Relaxed structures from a DFT study of Sc on Si's site in SiC (P63mc)

They can include metastable forms and reference structures, such as a clean host or a free molecule. Learned potentials proposed many of the starting structures, and made any amorphous part.

A periodic cell (80 C, 1 Sc and 79 Si atoms, net moment 1 μB), relaxed in HSE06:
160
Lattice="-6.1558 10.6622 0 7.6948 -2.6655 -10.0772 -12.3116 -5.3311 0" pbc="T T T"
Si -1.54 -2.663 -10.058
Si 4.616 -2.665 -10.07
Si -9.23 0.002 -10.073
Si 6.156 -0.001 -10.076
Si -10.768 2.665 -10.072
Si -3.082 5.332 -10.07
C -6.154 -5.331 -8.187
C -3.08 -5.345 -8.204
C -7.699 -2.665 -8.191
C -4.632 -2.661 -8.205
C 1.554 -2.66 -8.203
C 4.623 -2.663 -8.185
C -9.23 0 -8.185
C -6.159 0 -8.191
C -3.097 0.013 -8.214
C 0.019 0.017 -8.213
C 3.082 0.003 -8.189
C -10.771 2.664 -8.186
C -7.695 2.664 -8.19
C -4.622 2.665 -8.194
C -1.542 2.665 -8.186
C 1.544 2.67 -8.189
C -6.156 5.318 -8.205
C -3.081 5.33 -8.181
C 0 5.33 -8.19
C -1.539 -2.662 -8.129
Si -4.619 -6.227 -7.552
Si -6.165 -3.554 -7.556
Si -3.127 -3.582 -7.56
Si 0.048 -3.581 -7.561
Si -7.696 -0.89 -7.557
Si -4.624 -0.891 -7.567
Si 1.546 -0.889 -7.567
Si 4.62 -0.889 -7.556
Si -1.538 -0.831 -7.632
Si -9.232 1.777 -7.557
Si -6.158 1.776 -7.559
Si -3.085 1.785 -7.567
Si 0.007 1.791 -7.566
Si 3.077 1.779 -7.557
Si -7.696 4.442 -7.56
Si -4.619 4.438 -7.555
Si -1.538 4.445 -7.558
Si 1.541 4.447 -7.559
Si -3.068 7.109 -7.554
Si 0.004 7.105 -7.557
C -1.539 -0.524 -5.778
C -7.695 -6.223 -5.663
C -3.258 -3.661 -5.728
C -9.244 -3.556 -5.662
C -6.2 -3.555 -5.661
C -10.767 -0.88 -5.663
C -7.699 -0.892 -5.661
C -4.622 -0.897 -5.666
C 1.541 -0.894 -5.668
C -12.303 1.764 -5.663
C -9.229 1.775 -5.662
C -6.158 1.771 -5.663
C -3.087 1.8 -5.67
C 0.015 1.817 -5.668
C -10.791 4.405 -5.659
C -7.695 4.44 -5.665
C -4.602 4.413 -5.662
C -1.535 4.442 -5.663
C -5.977 7.003 -5.729
C -3.036 7.107 -5.662
Sc -1.541 -2.599 -5.166
Si -9.227 -5.333 -5.039
Si -6.158 -5.336 -5.042
Si -7.713 -2.667 -5.034
Si -4.654 -2.691 -5.042
Si -10.757 -2.646 -5.033
Si -9.23 0.004 -5.038
Si -6.166 -0.004 -5.037
Si -3.14 0.048 -5.014
Si 0.062 0.059 -5.017
Si -10.775 2.648 -5.037
Si -13.83 2.662 -5.039
Si -7.695 2.666 -5.04
Si -4.629 2.664 -5.033
Si -1.539 2.675 -5.037
Si -9.26 5.307 -5.045
Si -6.136 5.312 -5.044
Si -3.075 5.328 -5.042
Si 0.002 5.328 -5.038
Si -4.581 7.974 -5.043
C -9.233 -5.333 -3.152
C -13.847 2.665 -3.152
C -1.54 2.664 -3.151
C -12.312 5.331 -3.152
C -9.235 5.328 -3.151
C -6.155 5.33 -3.152
C -3.078 5.329 -3.152
C -4.612 7.996 -3.15
C -10.77 -2.663 -3.145
C -7.701 -2.665 -3.145
C -4.622 -2.667 -3.149
C -12.311 -0.002 -3.148
C -9.233 0 -3.148
C -6.158 -0.002 -3.147
C -3.082 -0.001 -3.142
C 0.004 0.002 -3.144
C -10.772 2.66 -3.147
C -7.694 2.664 -3.148
C -4.618 2.662 -3.148
C -7.695 8.002 -3.024
Si -10.766 -4.442 -2.514
Si -7.694 -4.445 -2.522
Si -12.313 -1.777 -2.518
Si -9.233 -1.772 -2.511
Si -6.157 -1.781 -2.517
Si -3.076 -1.788 -2.498
Si -13.852 0.889 -2.523
Si -10.771 0.885 -2.516
Si -7.697 0.888 -2.517
Si -4.622 0.89 -2.511
Si -1.539 0.889 -2.516
Si -15.388 3.551 -2.52
Si -12.312 3.554 -2.524
Si -9.234 3.556 -2.523
Si -6.155 3.559 -2.522
Si -3.079 3.555 -2.52
Si -10.771 6.218 -2.52
Si -7.696 6.227 -2.512
Si -4.619 6.22 -2.522
Si -6.158 8.876 -2.5
C -10.77 -4.444 -0.626
C -12.313 -1.779 -0.626
C -9.235 -1.772 -0.612
C -6.159 -1.777 -0.624
C -13.854 0.89 -0.631
C -10.772 0.885 -0.618
C -7.697 0.888 -0.618
C -4.614 0.892 -0.624
C -1.537 0.886 -0.623
C -15.387 3.554 -0.625
C -12.316 3.557 -0.632
C -9.235 3.553 -0.628
C -6.149 3.557 -0.63
C -3.076 3.554 -0.625
C -13.852 6.217 -0.631
C -10.773 6.22 -0.623
C -7.695 6.206 -0.61
C -4.617 6.222 -0.625
C -9.248 8.892 -0.603
C -6.142 8.892 -0.606
Si -10.774 -2.67 -0.004
Si -7.695 -2.671 -0.006
Si -12.32 0.001 -0.008
Si -6.15 0.001 -0.006
Si -13.852 2.666 -0.005
Si -10.781 2.67 -0.022
Si -7.686 2.672 -0.02
Si -4.614 2.668 -0.002
Si -15.388 5.329 -0.002
Si -12.313 5.332 -0.006
Si -9.234 5.33 0
Si -6.155 5.332 0
Si -3.08 5.333 -0.003
Si -7.695 7.995 -0.01

A periodic cell (80 C, 1 Sc and 79 Si atoms, charge -1), relaxed in HSE06:
160
Lattice="-6.1558 10.6622 0 7.6948 -2.6655 -10.0772 -12.3116 -5.3311 0" pbc="T T T"
Si 4.616 -2.663 -10.069
Si -9.229 0.002 -10.07
Si 6.157 -0.001 -10.076
Si -10.768 2.666 -10.071
Si -1.54 2.659 -10.066
Si 1.54 2.663 -10.07
Si -3.083 5.333 -10.066
Si -1.539 -2.665 -10.049
C -6.154 -5.33 -8.185
C -3.081 -5.347 -8.207
C -7.699 -2.664 -8.19
C -4.633 -2.66 -8.208
C 1.555 -2.659 -8.207
C 4.623 -2.661 -8.182
C -9.229 0 -8.182
C -6.158 0 -8.19
C -3.09 0.007 -8.207
C 0.013 0.011 -8.207
C 3.082 0.003 -8.188
C -10.771 2.664 -8.184
C -7.695 2.664 -8.191
C -4.62 2.664 -8.192
C -1.543 2.662 -8.179
C 1.544 2.669 -8.183
C -6.155 5.317 -8.208
C -3.082 5.329 -8.178
C 0 5.329 -8.189
C -1.539 -2.666 -8.143
Si -4.618 -6.225 -7.551
Si -6.163 -3.551 -7.554
Si -3.121 -3.579 -7.564
Si 0.042 -3.577 -7.563
Si -7.694 -0.889 -7.554
Si -4.616 -0.89 -7.562
Si 1.54 -0.888 -7.562
Si 4.619 -0.887 -7.554
Si -1.538 -0.841 -7.563
Si -9.232 1.778 -7.555
Si -6.156 1.777 -7.558
Si -3.085 1.776 -7.551
Si 0.004 1.782 -7.551
Si 3.076 1.779 -7.554
Si -7.695 4.444 -7.562
Si -4.62 4.437 -7.551
Si -1.539 4.441 -7.554
Si 1.541 4.446 -7.556
Si -3.071 7.111 -7.552
Si 0.003 7.104 -7.556
C -7.696 -6.22 -5.661
C -3.285 -3.673 -5.743
C -9.246 -3.552 -5.66
C -6.205 -3.552 -5.66
C -10.763 -0.875 -5.66
C -7.696 -0.888 -5.66
C -4.617 -0.891 -5.666
C 1.539 -0.888 -5.667
C -1.535 -0.659 -5.742
C -12.303 1.764 -5.661
C -9.227 1.779 -5.66
C -6.158 1.775 -5.662
C -3.098 1.802 -5.659
C 0.022 1.818 -5.658
C -10.796 4.4 -5.658
C -7.695 4.445 -5.666
C -4.604 4.413 -5.659
C -1.535 4.442 -5.66
C -5.954 6.997 -5.742
C -3.031 7.11 -5.659
Si -4.654 -2.684 -5.05
Sc -1.542 -2.668 -5.116
Si 0.003 0.038 -5.051
Si -6.127 5.318 -5.05
Si -4.582 7.981 -5.051
Si -6.16 -5.332 -5.042
Si -7.716 -2.665 -5.035
Si -10.767 -2.646 -5.036
Si -9.228 0.007 -5.038
Si -6.153 -0.002 -5.039
Si -3.076 0.031 -5.05
Si 3.074 -0.001 -5.042
Si -10.776 2.646 -5.036
Si -13.829 2.664 -5.04
Si -7.692 2.67 -5.04
Si -4.618 2.664 -5.035
Si -1.541 2.666 -5.042
Si -9.268 5.31 -5.05
Si -3.075 5.33 -5.043
Si 0.001 5.327 -5.038
C -9.234 -5.332 -3.153
C -4.62 -2.666 -3.15
C 0.002 0.002 -3.152
C -13.846 2.667 -3.151
C -1.54 2.664 -3.15
C -12.311 5.332 -3.151
C -6.156 5.331 -3.15
C -3.079 5.331 -3.151
C -4.614 7.998 -3.151
C -10.77 -2.661 -3.146
C -7.7 -2.664 -3.146
C -12.311 -0.001 -3.147
C -9.232 0.002 -3.148
C -6.156 0 -3.148
C -3.078 -0.001 -3.15
C -10.772 2.66 -3.146
C -7.693 2.666 -3.148
C -4.618 2.665 -3.147
C -9.235 5.329 -3.15
C -7.695 7.996 -2.976
Si -10.775 -4.444 -2.523
Si -7.696 -4.444 -2.523
Si -12.314 -1.779 -2.52
Si -9.234 -1.773 -2.511
Si -6.154 -1.779 -2.519
Si -3.074 -1.78 -2.495
Si -13.853 0.89 -2.523
Si -10.77 0.886 -2.513
Si -7.694 0.889 -2.515
Si -4.612 0.888 -2.52
Si -1.539 0.884 -2.521
Si -15.39 3.552 -2.522
Si -12.31 3.555 -2.521
Si -9.234 3.557 -2.519
Si -6.153 3.559 -2.52
Si -3.078 3.554 -2.521
Si -10.77 6.221 -2.519
Si -7.696 6.224 -2.495
Si -4.62 6.222 -2.522
Si -6.16 8.883 -2.498
C -10.77 -4.444 -0.63
C -12.313 -1.778 -0.627
C -9.235 -1.773 -0.617
C -6.158 -1.777 -0.625
C -13.855 0.891 -0.631
C -10.772 0.885 -0.618
C -7.696 0.888 -0.619
C -4.613 0.892 -0.627
C -1.537 0.887 -0.621
C -15.387 3.554 -0.625
C -12.313 3.555 -0.63
C -9.235 3.551 -0.625
C -6.15 3.555 -0.627
C -3.076 3.555 -0.624
C -13.851 6.216 -0.631
C -10.771 6.22 -0.62
C -7.696 6.199 -0.597
C -4.619 6.222 -0.623
C -9.251 8.894 -0.597
C -6.139 8.894 -0.599
Si -10.773 -2.671 -0.006
Si -7.695 -2.671 -0.007
Si -12.319 0.001 -0.007
Si -6.149 0.003 -0.006
Si -13.85 2.667 -0.003
Si -10.777 2.667 -0.006
Si -7.689 2.67 -0.006
Si -4.615 2.667 -0.001
Si -15.389 5.33 -0.003
Si -12.311 5.331 -0.002
Si -3.081 5.333 -0.002
Si -7.695 7.995 -0.011

A periodic cell (80 C, 1 Sc and 79 Si atoms, charge -1), relaxed in HSE06:
160
Lattice="-6.1558 10.6622 0 7.6948 -2.6655 -10.0772 -12.3116 -5.3311 0" pbc="T T T"
Si -1.539 -2.664 -10.052
Si 4.616 -2.662 -10.071
Si -9.23 0.004 -10.073
Si -10.768 2.668 -10.073
Si -1.54 2.661 -10.069
Si 1.539 2.664 -10.072
Si -3.083 5.334 -10.069
C -6.155 -5.329 -8.188
C -3.081 -5.346 -8.21
C -7.699 -2.662 -8.193
C -4.633 -2.659 -8.21
C 1.555 -2.658 -8.209
C 4.623 -2.66 -8.185
C -9.23 0.001 -8.185
C -6.158 0.001 -8.192
C -3.091 0.008 -8.21
C 0.013 0.012 -8.209
C 3.082 0.004 -8.191
C -10.772 2.666 -8.186
C -7.695 2.665 -8.193
C -4.62 2.665 -8.194
C -1.544 2.663 -8.181
C 1.543 2.67 -8.186
C -6.155 5.318 -8.21
C -3.082 5.331 -8.18
C 0 5.33 -8.191
C -1.54 -2.664 -8.146
Si -4.618 -6.224 -7.553
Si -6.163 -3.55 -7.557
Si -3.121 -3.577 -7.566
Si 0.042 -3.575 -7.566
Si -7.694 -0.888 -7.557
Si -4.616 -0.889 -7.564
Si 1.539 -0.887 -7.565
Si 4.619 -0.886 -7.556
Si -1.538 -0.84 -7.566
Si -9.232 1.779 -7.558
Si -6.156 1.778 -7.56
Si -3.085 1.778 -7.553
Si 0.004 1.783 -7.554
Si 3.076 1.78 -7.556
Si -7.695 4.445 -7.564
Si -4.62 4.439 -7.553
Si -1.539 4.443 -7.556
Si 1.54 4.447 -7.558
Si -3.071 7.112 -7.554
Si 0.003 7.106 -7.558
C -7.696 -6.219 -5.663
C -3.285 -3.672 -5.745
C -9.246 -3.55 -5.662
C -6.205 -3.551 -5.662
C -10.763 -0.874 -5.662
C -7.696 -0.887 -5.662
C -4.617 -0.89 -5.668
C 1.539 -0.887 -5.67
C -1.535 -0.658 -5.744
C -12.303 1.765 -5.663
C -9.227 1.78 -5.663
C -6.158 1.776 -5.664
C -3.098 1.803 -5.661
C 0.022 1.819 -5.66
C -10.796 4.401 -5.66
C -7.696 4.446 -5.668
C -4.604 4.414 -5.661
C -1.535 4.443 -5.662
C -5.954 6.999 -5.744
C -3.031 7.111 -5.662
Si -4.654 -2.683 -5.053
Sc -1.542 -2.667 -5.118
Si -3.077 0.032 -5.052
Si 0.003 0.039 -5.054
Si -9.268 5.311 -5.052
Si -6.127 5.319 -5.052
Si -4.582 7.982 -5.054
Si -6.16 -5.331 -5.044
Si -7.717 -2.664 -5.038
Si -10.768 -2.645 -5.038
Si -9.228 0.008 -5.04
Si -6.154 -0.001 -5.042
Si 3.073 0 -5.045
Si -10.776 2.647 -5.038
Si -13.829 2.665 -5.042
Si -7.692 2.672 -5.042
Si -4.618 2.666 -5.038
Si -1.541 2.668 -5.044
Si -3.075 5.331 -5.046
Si 0.001 5.328 -5.04
C -9.234 -5.33 -3.155
C -4.62 -2.665 -3.152
C -9.232 0.003 -3.15
C -3.078 0 -3.152
C 0.001 0.003 -3.154
C -13.846 2.668 -3.153
C -7.694 2.668 -3.15
C -1.54 2.666 -3.152
C -12.311 5.333 -3.154
C -9.236 5.33 -3.152
C -6.156 5.333 -3.153
C -3.079 5.332 -3.154
C -4.614 7.999 -3.154
C -10.77 -2.659 -3.148
C -7.701 -2.662 -3.148
C -12.311 0 -3.15
C -6.156 0.001 -3.15
C -10.772 2.661 -3.148
C -4.619 2.666 -3.149
C -7.695 7.997 -2.978
Si -10.775 -4.443 -2.525
Si -7.696 -4.443 -2.526
Si -12.314 -1.778 -2.522
Si -9.234 -1.771 -2.514
Si -6.154 -1.778 -2.522
Si -3.075 -1.779 -2.497
Si -13.853 0.891 -2.526
Si -10.771 0.887 -2.515
Si -7.694 0.891 -2.518
Si -4.612 0.889 -2.522
Si -1.539 0.885 -2.523
Si -15.39 3.554 -2.524
Si -12.31 3.556 -2.524
Si -9.234 3.558 -2.521
Si -6.153 3.56 -2.522
Si -3.079 3.555 -2.523
Si -10.77 6.223 -2.522
Si -7.696 6.225 -2.498
Si -4.621 6.224 -2.524
Si -6.16 8.884 -2.5
C -10.77 -4.443 -0.632
C -12.313 -1.777 -0.629
C -9.235 -1.772 -0.619
C -6.158 -1.776 -0.627
C -13.855 0.892 -0.633
C -10.772 0.886 -0.621
C -7.696 0.889 -0.621
C -4.613 0.894 -0.629
C -1.537 0.888 -0.624
C -15.387 3.555 -0.628
C -12.314 3.557 -0.632
C -9.235 3.553 -0.627
C -6.151 3.557 -0.629
C -3.076 3.557 -0.627
C -13.851 6.218 -0.634
C -10.772 6.222 -0.622
C -7.696 6.2 -0.6
C -4.619 6.223 -0.625
C -9.252 8.896 -0.599
C -6.139 8.895 -0.602
Si -10.773 -2.67 -0.009
Si -7.696 -2.669 -0.009
Si -12.319 0.003 -0.009
Si -6.15 0.004 -0.009
Si -13.851 2.668 -0.005
Si -10.778 2.668 -0.009
Si -7.689 2.671 -0.008
Si -4.615 2.668 -0.003
Si -1.538 2.665 -0.001
Si -15.389 5.332 -0.005
Si -12.312 5.333 -0.004
Si -3.081 5.335 -0.004
Si -7.695 7.997 -0.013

The perfect supercell (48 C and 48 Si atoms), relaxed in HSE06:
96
Lattice="9.2337 5.3311 0 -9.2337 5.3311 0 0 5.3311 10.0772" pbc="T T T"
C -1.539 2.665 1.89
C 1.539 2.665 1.89
C -6.156 5.33 1.89
C -3.078 5.33 1.89
C 0 5.33 1.89
C 3.078 5.33 1.89
C 6.156 5.33 1.89
C -4.617 7.996 1.89
C -1.539 7.996 1.89
C 1.539 7.996 1.89
C 4.617 7.996 1.89
C 0 10.661 1.89
Si 0.001 1.776 2.521
Si -4.616 4.441 2.521
Si -1.538 4.441 2.521
Si 1.54 4.441 2.521
Si 4.618 4.441 2.521
Si -6.155 7.107 2.521
Si -3.077 7.107 2.521
Si 0.001 7.107 2.521
Si 3.079 7.107 2.521
Si 6.156 7.107 2.521
Si -1.538 9.772 2.521
Si 1.54 9.772 2.521
C -1.538 4.441 4.415
C 1.54 4.441 4.415
C -6.155 7.107 4.415
C -3.077 7.107 4.415
C 0.001 7.107 4.415
C 3.079 7.107 4.415
C 6.157 7.107 4.415
C -4.616 9.772 4.415
C -1.538 9.772 4.415
C 1.54 9.772 4.415
C 4.618 9.772 4.415
C 0.001 12.438 4.415
Si -3.077 5.331 5.038
Si 0 5.331 5.038
Si 3.078 5.331 5.038
Si -7.694 7.996 5.038
Si -4.616 7.996 5.038
Si -1.538 7.996 5.038
Si 1.539 7.996 5.038
Si 4.617 7.996 5.038
Si 7.695 7.996 5.038
Si -3.077 10.662 5.038
Si 0 10.662 5.038
Si 3.078 10.662 5.038
C -0.001 5.331 6.927
C -4.617 7.997 6.927
C -1.54 7.997 6.927
C 1.538 7.997 6.927
C 4.616 7.997 6.927
C -6.156 10.662 6.927
C -3.078 10.662 6.927
C -0.001 10.662 6.927
C 3.077 10.662 6.927
C 6.155 10.662 6.927
C -1.54 13.328 6.927
C 1.538 13.328 6.927
Si -1.54 6.221 7.557
Si 1.538 6.221 7.557
Si -6.157 8.887 7.557
Si -3.079 8.887 7.557
Si -0.001 8.887 7.557
Si 3.077 8.887 7.557
Si 6.155 8.887 7.557
Si -4.618 11.552 7.557
Si -1.54 11.552 7.557
Si 1.538 11.552 7.557
Si 4.616 11.552 7.557
Si -0.001 14.218 7.557
C -1.54 6.221 9.453
C 1.538 6.221 9.453
C -6.156 8.887 9.453
C -3.079 8.887 9.453
C -0.001 8.887 9.453
C 3.077 8.887 9.453
C 6.155 8.887 9.453
C -4.617 11.552 9.453
C -1.54 11.552 9.453
C 1.538 11.552 9.453
C 4.616 11.552 9.453
C -0.001 14.218 9.453
Si 0 5.332 10.075
Si -4.617 7.997 10.075
Si -1.539 7.997 10.075
Si 1.539 7.997 10.075
Si 4.617 7.997 10.075
Si -6.156 10.663 10.075
Si -3.078 10.663 10.075
Si 0 10.663 10.075
Si 3.078 10.663 10.075
Si 6.156 10.663 10.075
Si -1.539 13.328 10.075
Si 1.539 13.328 10.075

The perfect supercell (160 C and 160 Si atoms), relaxed in HSE06:
320
Lattice="-6.1558 -10.6622 10.0772 6.1558 10.6622 10.0772 -12.3116 5.3311 10.0772" pbc="T T T"
Si 0 0 0
C 0 0 1.889
Si -1.539 -0.889 2.52
Si 0 1.777 2.52
C -3.078 -3.554 4.415
C -1.539 -0.889 4.415
C -3.078 1.777 4.415
C 0 1.777 4.415
Si -3.078 -5.331 5.038
Si -1.539 -2.666 5.038
Si -3.078 0 5.038
Si 0 0 5.038
Si -4.617 2.665 5.038
Si -1.539 2.665 5.038
Si 1.539 2.665 5.038
Si 3.078 5.331 5.038
C -3.078 -5.331 6.927
C -4.617 -2.665 6.927
C -1.539 -2.665 6.927
C -6.156 0 6.927
C -3.078 0 6.927
C 0 0 6.927
C -7.695 2.666 6.927
C -4.617 2.666 6.927
C -1.539 2.666 6.927
C 1.539 2.666 6.927
C 0 5.331 6.927
C 3.078 5.331 6.927
Si -4.617 -4.443 7.558
Si -6.156 -1.777 7.558
Si -3.078 -1.777 7.558
Si -7.695 0.889 7.558
Si -4.617 0.889 7.558
Si -1.539 0.889 7.558
Si -6.156 3.554 7.558
Si -3.078 3.554 7.558
Si 0 3.554 7.558
Si -1.539 6.22 7.558
Si 1.539 6.22 7.558
C -6.156 -7.108 9.453
C -7.695 -4.442 9.453
C -4.617 -4.442 9.453
C -6.156 -1.777 9.453
C -3.078 -1.777 9.453
C -7.695 0.889 9.453
C -4.617 0.889 9.453
C -1.539 0.889 9.453
C -9.234 3.554 9.453
C -6.156 3.554 9.453
C -3.078 3.554 9.453
C 0 3.554 9.453
C -4.617 6.22 9.453
C -1.539 6.22 9.453
C 1.539 6.22 9.453
C 3.078 8.885 9.453
Si -4.617 -7.996 10.077
Si -6.156 -5.331 10.077
Si -3.078 -5.331 10.077
Si -7.695 -2.665 10.077
Si -4.617 -2.665 10.077
Si -1.539 -2.665 10.077
Si -9.234 0 10.077
Si -6.156 0 10.077
Si -3.078 0 10.077
Si 0 0 10.077
Si -10.773 2.666 10.077
Si -7.695 2.666 10.077
Si -4.617 2.666 10.077
Si -1.539 2.666 10.077
Si 1.539 2.666 10.077
Si -9.234 5.331 10.077
Si -6.156 5.331 10.077
Si -3.078 5.331 10.077
Si 0 5.331 10.077
Si 3.078 5.331 10.077
Si -1.539 7.997 10.077
Si 1.539 7.997 10.077
Si 4.617 7.997 10.077
C -7.695 -7.997 11.966
C -4.617 -7.997 11.966
C -9.234 -5.331 11.966
C -6.156 -5.331 11.966
C -3.078 -5.331 11.966
C -10.773 -2.666 11.966
C -7.695 -2.666 11.966
C -4.617 -2.666 11.966
C -1.539 -2.666 11.966
C -9.234 0 11.966
C -6.156 0 11.966
C -3.078 0 11.966
C 0 0 11.966
C -10.773 2.665 11.966
C -7.695 2.665 11.966
C -4.617 2.665 11.966
C -1.539 2.665 11.966
C 1.539 2.665 11.966
C -9.234 5.331 11.966
C -6.156 5.331 11.966
C -3.078 5.331 11.966
C 0 5.331 11.966
C 3.078 5.331 11.966
C -7.695 7.997 11.966
C -4.617 7.997 11.966
C -1.539 7.997 11.966
C 1.539 7.997 11.966
C 4.617 7.997 11.966
C 3.078 10.662 11.966
Si -9.234 -8.885 12.597
Si -7.695 -6.22 12.597
Si -4.617 -6.22 12.597
Si -9.234 -3.554 12.597
Si -6.156 -3.554 12.597
Si -3.078 -3.554 12.597
Si -10.773 -0.889 12.597
Si -7.695 -0.889 12.597
Si -4.617 -0.889 12.597
Si -1.539 -0.889 12.597
Si -12.312 1.777 12.597
Si -9.234 1.777 12.597
Si -6.156 1.777 12.597
Si -3.078 1.777 12.597
Si 0 1.777 12.597
Si -10.773 4.443 12.597
Si -7.695 4.443 12.597
Si -4.617 4.443 12.597
Si -1.539 4.443 12.597
Si 1.539 4.443 12.597
Si -9.234 7.108 12.597
Si -6.156 7.108 12.597
Si -3.078 7.108 12.597
Si 0 7.108 12.597
Si 3.078 7.108 12.597
Si -4.617 9.774 12.597
Si -1.539 9.774 12.597
Si 1.539 9.774 12.597
C -10.773 -6.22 14.492
C -7.695 -6.22 14.492
C -4.617 -6.22 14.492
C -12.312 -3.554 14.492
C -9.234 -3.554 14.492
C -6.156 -3.554 14.492
C -3.078 -3.554 14.492
C -13.851 -0.889 14.492
C -10.773 -0.889 14.492
C -7.695 -0.889 14.492
C -4.617 -0.889 14.492
C -1.539 -0.889 14.492
C -12.312 1.777 14.492
C -9.234 1.777 14.492
C -6.156 1.777 14.492
C -3.078 1.777 14.492
C 0 1.777 14.492
C -10.773 4.442 14.492
C -7.695 4.442 14.492
C -4.617 4.442 14.492
C -1.539 4.442 14.492
C 1.539 4.442 14.492
C -9.234 7.108 14.492
C -6.156 7.108 14.492
C -3.078 7.108 14.492
C 0 7.108 14.492
C -7.695 9.773 14.492
C -4.617 9.773 14.492
C -1.539 9.773 14.492
C 1.539 9.773 14.492
C 0 12.439 14.492
Si -12.312 -5.331 15.115
Si -9.234 -5.331 15.115
Si -6.156 -5.331 15.115
Si -13.851 -2.666 15.115
Si -10.773 -2.666 15.115
Si -7.695 -2.666 15.115
Si -4.617 -2.666 15.115
Si -1.539 -2.666 15.115
Si -12.312 0 15.115
Si -9.234 0 15.115
Si -6.156 0 15.115
Si -3.078 0 15.115
Si 0 0 15.115
Si -10.773 2.665 15.115
Si -7.695 2.665 15.115
Si -4.617 2.665 15.115
Si -1.539 2.665 15.115
Si 1.539 2.665 15.115
Si -9.234 5.331 15.115
Si -6.156 5.331 15.115
Si -3.078 5.331 15.115
Si 0 5.331 15.115
Si -7.695 7.996 15.115
Si -4.617 7.996 15.115
Si -1.539 7.996 15.115
Si 1.539 7.996 15.115
Si -6.156 10.662 15.115
Si -3.078 10.662 15.115
Si 0 10.662 15.115
C -12.312 -5.331 17.005
C -9.234 -5.331 17.005
C -13.851 -2.665 17.005
C -10.773 -2.665 17.005
C -7.695 -2.665 17.005
C -4.617 -2.665 17.005
C -1.539 -2.665 17.005
C -12.312 0 17.005
C -9.234 0 17.005
C -6.156 0 17.005
C -3.078 0 17.005
C 0 0 17.005
C -10.773 2.666 17.005
C -7.695 2.666 17.005
C -4.617 2.666 17.005
C -1.539 2.666 17.005
C 1.539 2.666 17.005
C -9.234 5.331 17.005
C -6.156 5.331 17.005
C -3.078 5.331 17.005
C 0 5.331 17.005
C -7.695 7.997 17.005
C -4.617 7.997 17.005
C -1.539 7.997 17.005
C -6.156 10.662 17.005
C -3.078 10.662 17.005
C -4.617 13.328 17.005
Si -13.851 -4.443 17.635
Si -10.773 -4.443 17.635
Si -15.39 -1.777 17.635
Si -12.312 -1.777 17.635
Si -9.234 -1.777 17.635
Si -6.156 -1.777 17.635
Si -3.078 -1.777 17.635
Si -13.851 0.889 17.635
Si -10.773 0.889 17.635
Si -7.695 0.889 17.635
Si -4.617 0.889 17.635
Si -1.539 0.889 17.635
Si -12.312 3.554 17.635
Si -9.234 3.554 17.635
Si -6.156 3.554 17.635
Si -3.078 3.554 17.635
Si 0 3.554 17.635
Si -10.773 6.22 17.635
Si -7.695 6.22 17.635
Si -4.617 6.22 17.635
Si -1.539 6.22 17.635
Si -9.234 8.885 17.635
Si -6.156 8.885 17.635
Si -3.078 8.885 17.635
Si -7.695 11.551 17.635
Si -4.617 11.551 17.635
Si -3.078 14.216 17.635
C -16.928 -4.442 19.53
C -13.851 -4.442 19.53
C -15.39 -1.777 19.53
C -12.312 -1.777 19.53
C -9.234 -1.777 19.53
C -6.156 -1.777 19.53
C -13.851 0.889 19.53
C -10.773 0.889 19.53
C -7.695 0.889 19.53
C -4.617 0.889 19.53
C -1.539 0.889 19.53
C -12.312 3.554 19.53
C -9.234 3.554 19.53
C -6.156 3.554 19.53
C -3.078 3.554 19.53
C -10.773 6.22 19.53
C -7.695 6.22 19.53
C -4.617 6.22 19.53
C -9.234 8.885 19.53
C -6.156 8.885 19.53
C -3.078 8.885 19.53
C -7.695 11.551 19.53
C -4.617 11.551 19.53
C -6.156 14.216 19.53
Si -13.851 -2.665 20.154
Si -10.773 -2.665 20.154
Si -12.312 0 20.154
Si -9.234 0 20.154
Si -6.156 0 20.154
Si -3.078 0 20.154
Si -10.773 2.666 20.154
Si -7.695 2.666 20.154
Si -4.617 2.666 20.154
Si -1.539 2.666 20.154
Si -9.234 5.331 20.154
Si -6.156 5.331 20.154
Si -3.078 5.331 20.154
Si -7.695 7.997 20.154
Si -4.617 7.997 20.154
Si -6.156 10.662 20.154
C -12.312 0 22.043
C -9.234 0 22.043
C -6.156 0 22.043
C -10.773 2.665 22.043
C -7.695 2.665 22.043
C -4.617 2.665 22.043
C -9.234 5.331 22.043
C -6.156 5.331 22.043
C -7.695 7.997 22.043
C -6.156 10.662 22.043
Si -13.851 -0.889 22.674
Si -12.312 1.777 22.674
Si -9.234 1.777 22.674
Si -6.156 1.777 22.674
Si -10.773 4.443 22.674
Si -7.695 4.443 22.674
Si -4.617 4.443 22.674
Si -9.234 7.108 22.674
Si -6.156 7.108 22.674
Si -7.695 9.774 22.674
C -12.312 1.777 24.569
C -9.234 1.777 24.569
C -10.773 4.442 24.569
C -7.695 4.442 24.569
C -9.234 7.108 24.569
Si -10.773 2.665 25.193
Si -7.695 2.665 25.193
Si -9.234 5.331 25.193
C -9.234 5.331 27.082
Si -12.312 3.554 27.713
Si -10.773 6.22 27.713
